Relaxed surfaces of AlO2Pt3 (P-3m1)

Miller indices refer to the conventional cell with roughly a = 2.8 Å, c = 31.7 Å. A slab's termination, or an adsorbate's site, needn't be the most stable one. Unless it was free, the lattice is the bulk crystal's, which may come from another functional.

A (0001) slab (3 Al, 6 O and 9 Pt atoms, net moment 1.6 μB), relaxed in r2SCAN with the first 12 atoms held:
18
Lattice="2.8051 0 0 -1.4026 2.4293 0 0 0 43.8388" pbc="T T F"
O 1.403 0.81 13.112
Al 0 0 14.077
O 0 1.62 15.041
Pt 0 1.62 17.088
O 0 1.62 19.115
Al 1.403 0.81 20.104
O 0 0 21.043
Pt 0 0 23.188
Pt 1.403 0.81 25.453
Pt 0 1.62 27.701
Pt 0 0 29.958
Pt 1.403 0.81 32.215
O 0 0 7.136
Al 0 1.62 7.881
O 1.403 0.81 9.075
Pt 1.403 0.81 11.015
Pt 0 1.62 34.458
Pt 0 0 36.738

A (10-10) slab (15 Al, 30 O and 45 Pt atoms, net moment 6.8 μB), relaxed in r2SCAN with the first 42 atoms held:
90
Lattice="2.8051 0 0 0 31.7637 0 0 0 28.7959" pbc="T T F"
Al 0 0 11.969
O 0 6.967 11.969
Pt 0 9.111 11.969
Pt 0 15.882 11.969
Pt 0 22.652 11.969
O 0 24.797 11.969
O 1.403 0.964 12.778
Pt 1.403 3.011 12.778
O 1.403 5.038 12.778
Pt 1.403 13.625 12.778
Pt 1.403 20.388 12.778
Al 1.403 25.736 12.778
Al 0 6.028 13.588
Pt 0 11.376 13.588
Pt 0 18.139 13.588
O 0 26.726 13.588
Pt 0 28.752 13.588
O 0 30.799 13.588
Al 1.403 0 14.398
O 1.403 6.967 14.398
Pt 1.403 9.111 14.398
Pt 1.403 15.882 14.398
Pt 1.403 22.652 14.398
O 1.403 24.797 14.398
O 0 0.964 15.208
Pt 0 3.011 15.208
O 0 5.038 15.208
Pt 0 13.625 15.208
Pt 0 20.388 15.208
Al 0 25.736 15.208
Al 1.403 6.028 16.017
Pt 1.403 11.376 16.017
Pt 1.403 18.139 16.017
O 1.403 26.726 16.017
Pt 1.403 28.752 16.017
O 1.403 30.799 16.017
Al 0 0 16.827
O 0 6.967 16.827
Pt 0 9.111 16.827
Pt 0 15.882 16.827
Pt 0 22.652 16.827
O 0 24.797 16.827
O 0 24.569 7.115
Pt 0 22.424 7.396
Al 1.403 25.388 7.883
Pt 1.403 20.196 7.96
O 0 26.594 8.553
Pt 0 28.677 8.737
Pt 0 17.996 8.767
O 0 30.731 8.752
Al 1.403 31.532 9.539
Pt 1.403 15.759 9.554
O 1.403 24.724 9.592
Pt 1.403 22.578 9.729
O 0 0.922 10.239
O 0 5.088 10.334
Al 0 25.729 10.303
Pt 0 3.026 10.352
Pt 0 13.536 10.36
Pt 0 20.326 10.385
O 1.403 26.706 11.123
Al 1.403 5.859 11.158
Pt 1.403 11.332 11.153
Pt 1.403 18.109 11.187
Pt 1.403 28.722 11.185
O 1.403 30.767 11.219
O 1.403 0.996 17.577
Pt 1.403 3.041 17.611
Pt 1.403 13.655 17.609
Pt 1.403 20.432 17.643
Al 1.403 25.905 17.638
O 1.403 5.057 17.673
Pt 0 11.437 18.411
Pt 0 18.228 18.436
Pt 0 28.737 18.444
Al 0 6.035 18.493
O 0 26.675 18.462
O 0 30.841 18.557
Pt 1.403 9.186 19.067
O 1.403 7.039 19.204
Pt 1.403 16.005 19.242
Al 1.403 0.232 19.257
O 0 1.032 20.044
Pt 0 13.767 20.029
Pt 0 3.087 20.059
O 0 5.169 20.243
Pt 1.403 11.568 20.836
Al 1.403 6.375 20.913
Pt 0 9.339 21.399
O 0 7.195 21.681

A (01-12) slab (15 Al, 30 O and 45 Pt atoms), relaxed in r2SCAN:
90
Lattice="2.8051 0 0 0 32.1331 0 0 0 28.3899" pbc="T T F"
Pt 1.403 20.178 7.599
O 1.403 24.74 8.131
Pt 1.403 22.68 8.531
Pt 0 18.1 8.559
O 1.403 30.97 8.744
Al 0 25.648 8.801
Pt 1.403 28.962 9.103
O 1.403 5.019 9.317
O 1.403 26.899 9.296
Al 0 31.864 9.413
Pt 1.403 16.006 9.47
Pt 1.403 3.032 9.704
O 1.403 0.963 9.931
Pt 0 20.676 9.861
Al 0 5.937 9.988
Pt 0 13.87 10.323
O 1.403 7.151 10.476
Pt 1.403 9.358 10.602
O 0 25.217 10.589
Pt 0 23.14 10.944
Pt 1.403 18.559 10.96
Al 1.403 26.309 11.162
O 0 31.384 11.198
Pt 1.403 11.804 11.339
Pt 0 29.377 11.527
Al 1.403 0.361 11.763
O 0 5.43 11.772
O 0 27.386 11.813
Pt 0 16.407 11.864
Pt 0 3.432 12.119
Pt 1.403 21.06 12.194
Al 1.403 6.564 12.337
O 0 1.424 12.422
Pt 1.403 14.255 12.719
Pt 0 9.745 12.859
O 1.403 25.645 12.948
O 0 7.589 13.015
Pt 1.403 23.532 13.248
Pt 0 18.969 13.309
O 1.403 31.794 13.549
Al 0 26.691 13.609
Pt 0 12.188 13.817
Pt 1.403 29.777 13.901
O 1.403 5.821 14.139
Al 0 0.735 14.195
Pt 1.403 16.801 14.195
O 1.403 27.781 14.251
Pt 1.403 3.825 14.489
Pt 0 21.414 14.573
O 1.403 1.808 14.841
Al 0 6.912 14.781
Pt 1.403 10.071 15.142
Pt 0 14.633 15.081
O 1.403 7.957 15.442
O 0 26.013 15.375
Pt 0 23.857 15.531
Pt 1.403 19.348 15.671
O 0 0.046 15.968
Al 1.403 27.039 16.053
Pt 1.403 12.543 16.196
Pt 0 30.17 16.271
Pt 0 17.195 16.526
Al 1.403 1.109 16.627
O 0 6.216 16.577
O 0 28.172 16.618
Pt 0 4.225 16.863
Pt 1.403 21.798 17.051
O 0 2.218 17.192
Al 1.403 7.293 17.228
Pt 0 10.463 17.446
Pt 1.403 15.043 17.43
O 0 8.385 17.801
Pt 1.403 24.244 17.788
O 1.403 26.452 17.914
Pt 0 19.732 18.067
Al 0 27.665 18.402
O 1.403 0.506 18.459
Pt 0 12.927 18.529
Pt 1.403 30.57 18.686
Pt 1.403 17.596 18.92
Al 0 1.738 18.977
O 1.403 6.703 19.094
O 1.403 28.583 19.073
Pt 1.403 4.64 19.287
O 1.403 2.633 19.646
Al 0 7.954 19.588
Pt 0 15.502 19.831
Pt 1.403 10.922 19.859
O 1.403 8.862 20.259
Pt 1.403 13.424 20.791

A (01-11) slab (15 Al, 30 O and 45 Pt atoms, net moment 6.8 μB), relaxed in r2SCAN with the first 47 atoms held:
90
Lattice="2.8051 0 0 -1.4026 31.8564 0 0 0 28.9695" pbc="T T F"
Al 1.403 0.185 11.423
Pt 1.403 18.395 11.655
O 0 5.271 11.846
Pt 0 3.25 12.001
O 0 25.095 11.954
Pt 0 22.957 12.118
O 0 1.208 12.157
Pt 1.403 11.652 12.171
Al 1.403 6.319 12.578
Pt 0 16.206 12.634
Al 1.403 26.093 12.69
Pt 1.403 20.761 13.098
O 0 31.204 13.112
Pt 0 9.455 13.151
O 0 7.317 13.314
Pt 0 29.163 13.268
O 0 27.142 13.422
Pt 1.403 14.018 13.614
Al 0 0.371 13.845
Pt 0 18.58 14.077
O 1.403 5.456 14.269
Pt 1.403 3.435 14.423
O 1.403 25.281 14.377
Pt 1.403 23.142 14.54
O 1.403 1.394 14.579
Pt 0 11.837 14.593
Al 0 6.504 15.001
Pt 1.403 16.391 15.057
Al 0 26.279 15.113
Pt 0 20.946 15.52
O 1.403 31.389 15.534
Pt 1.403 9.641 15.573
O 1.403 7.502 15.736
Pt 1.403 29.348 15.69
O 1.403 27.327 15.844
Pt 0 14.203 16.036
Al 1.403 0.556 16.268
Pt 1.403 18.765 16.499
O 0 5.641 16.691
Pt 0 3.62 16.845
O 0 25.466 16.799
O 0 1.579 17.002
Pt 1.403 12.022 17.015
Pt 0 23.327 16.963
Al 1.403 6.689 17.423
Pt 0 16.577 17.479
Al 1.403 26.464 17.535
O 0 24.503 7.124
Pt 0 22.389 7.567
Al 1.403 25.375 7.831
Pt 1.403 20.212 8.286
O 0 30.751 8.292
O 0 26.622 8.412
Pt 0 28.708 8.436
Al 1.403 31.602 9.022
Pt 0 18.085 9.254
O 1.403 5.059 9.388
O 1.403 0.942 9.632
Pt 1.403 3.038 9.58
O 1.403 24.841 9.586
Pt 1.403 22.72 9.885
Al 0 5.937 10.126
Pt 1.403 15.93 10.229
Al 0 25.896 10.221
O 1.403 7.1 10.714
Pt 0 20.534 10.7
O 1.403 30.982 10.76
Pt 1.403 9.311 10.938
Pt 1.403 28.944 10.877
O 1.403 26.93 10.965
Pt 0 13.78 11.195
Pt 0 9.813 17.912
Pt 1.403 21.184 17.937
O 0 7.707 18.108
Pt 0 29.42 18.109
O 0 31.553 18.067
O 0 27.358 18.296
Pt 1.403 14.413 18.42
Al 0 0.886 18.706
Pt 0 19.053 18.897
O 1.403 5.893 19.243
Pt 1.403 3.8 19.268
Pt 0 12.194 19.335
O 1.403 1.749 19.435
Al 0 7.104 19.848
Pt 1.403 16.929 19.881
Pt 1.403 10.062 20.331
O 1.403 7.962 20.589
Pt 0 14.819 20.795
Pt 1.403 12.638 21.557
